Relaxed crystal structures

ScBO (R-3m), relaxed in r2SCAN:
{"group": "R-3m", "cell": {"a": 3.225, "c": 21.881}, "sites": [["Sc", "6c", 0, 0, 0.0917], ["B", "6c", 0, 0, 0.3345], ["O", "6c", 0, 0, 0.2091]]}

Sc5O4N2 (P-3m1), relaxed in r2SCAN:
{"group": "P-3m1", "cell": {"a": 3.234, "c": 13.667}, "sites": [["Sc", "1a", 0, 0, 0], ["N", "2d", "1/3", "2/3", 0.0981], ["Sc", "2d", "2/3", "1/3", 0.1813], ["O", "2c", 0, 0, 0.2814], ["Sc", "2d", "1/3", "2/3", 0.3859], ["O", "2d", "2/3", "1/3", 0.4342]]}

ScHfO2 (P-3m1), relaxed in r2SCAN:
{"group": "P-3m1", "cell": {"a": 3.278, "c": 10.954}, "sites": [["Hf", "2d", "2/3", "1/3", 0.1064], ["O", "2c", 0, 0, 0.2346], ["Sc", "2d", "1/3", "2/3", 0.3634], ["O", "2d", "2/3", "1/3", 0.4212]]}

Sc7C2O6 (R-3m), relaxed in r2SCAN:
{"group": "R-3m", "cell": {"a": 3.261, "c": 56.745}, "sites": [["Sc", "3a", 0, 0, 0], ["O", "6c", 0, 0, 0.3127], ["Sc", "6c", 0, 0, 0.3804], ["C", "6c", 0, 0, 0.0684], ["Sc", "6c", 0, 0, 0.2425], ["O", "6c", 0, 0, 0.4483], ["Sc", "6c", 0, 0, 0.14], ["O", "6c", 0, 0, 0.1821]]}

Sc2BO2 (R-3m), relaxed in r2SCAN:
{"group": "R-3m", "cell": {"a": 3.215, "c": 36.564}, "sites": [["B", "6c", 0, 0, 0.3308], ["Sc", "6c", 0, 0, 0.0464], ["O", "6c", 0, 0, 0.417], ["Sc", "6c", 0, 0, 0.2106], ["O", "6c", 0, 0, 0.1413]]}

Sc4O4N (R-3m), relaxed in r2SCAN:
{"group": "R-3m", "cell": {"a": 3.248, "c": 33.126}, "sites": [["N", "3a", 0, 0, 0], ["Sc", "6c", 0, 0, 0.2967], ["O", "6c", 0, 0, 0.4105], ["Sc", "6c", 0, 0, 0.1203], ["O", "6c", 0, 0, 0.1934]]}

Sc4O4N (R-3m), relaxed in PBEsol:
{"group": "R-3m", "cell": {"a": 3.23, "c": 32.86}, "sites": [["N", "3a", 0, 0, 0], ["Sc", "6c", 0, 0, 0.2967], ["O", "6c", 0, 0, 0.4105], ["Sc", "6c", 0, 0, 0.1202], ["O", "6c", 0, 0, 0.1932]]}

Sc6CO6 (R-3m), relaxed in r2SCAN:
{"group": "R-3m", "cell": {"a": 3.253, "c": 48.684}, "sites": [["C", "3a", 0, 0, 0], ["Sc", "6c", 0, 0, 0.3586], ["O", "6c", 0, 0, 0.2776], ["Sc", "6c", 0, 0, 0.0793], ["O", "6c", 0, 0, 0.4387], ["Sc", "6c", 0, 0, 0.1982], ["O", "6c", 0, 0, 0.1485]]}

Sc10C3O8 (R-3m), relaxed in r2SCAN:
{"group": "R-3m", "cell": {"a": 3.247, "c": 80.371}, "sites": [["C", "3a", 0, 0, 0], ["Sc", "6c", 0, 0, 0.3181], ["O", "6c", 0, 0, 0.3672], ["Sc", "6c", 0, 0, 0.0485], ["O", "6c", 0, 0, 0.2702], ["Sc", "6c", 0, 0, 0.4152], ["C", "6c", 0, 0, 0.0969], ["Sc", "6c", 0, 0, 0.2205], ["O", "6c", 0, 0, 0.4632], ["Sc", "6c", 0, 0, 0.1476], ["O", "6c", 0, 0, 0.1777]]}

Sc10C3O8 (P-1), relaxed in r2SCAN:
{"group": "P-1", "cell": {"a": 5.516, "b": 7.091, "c": 7.09, "alpha": 107.29, "beta": 82.64, "gamma": 75}, "sites": [["Sc", "2i", 0.0895, 0.6476, 0.1773], ["Sc", "2i", 0.1769, 0.2657, 0.366], ["Sc", "2i", 0.2799, 0.9122, 0.5535], ["Sc", "2i", 0.3589, 0.5448, 0.7341], ["Sc", "2i", 0.4515, 0.1851, 0.912], ["O", "2i", 0.0484, 0.3333, 0.0983], ["O", "2i", 0.1409, 0.9573, 0.2871], ["O", "2i", 0.4411, 0.8541, 0.8079], ["O", "2i", 0.2229, 0.5913, 0.457], ["C", "2i", 0.3141, 0.2282, 0.6358], ["C", "1e", 0.5, 0.5, 0]]}

Sc10C3O8 (P-1), relaxed in r2SCAN:
{"group": "P-1", "cell": {"a": 5.499, "b": 5.514, "c": 8.411, "alpha": 83.57, "beta": 89.84, "gamma": 99.62}, "sites": [["Sc", "2i", 0.4585, 0.7342, 0.0948], ["Sc", "2i", 0.9032, 0.464, 0.178], ["Sc", "2i", 0.3607, 0.1841, 0.275], ["Sc", "2i", 0.8114, 0.9092, 0.3578], ["Sc", "2i", 0.2796, 0.639, 0.4575], ["O", "2i", 0.2374, 0.3939, 0.0459], ["O", "2i", 0.6601, 0.0977, 0.1383], ["O", "2i", 0.141, 0.8058, 0.2326], ["O", "2i", 0.0427, 0.2703, 0.4019], ["C", "2i", 0.5963, 0.5502, 0.3096], ["C", "1f", 0.5, 0, 0.5]]}
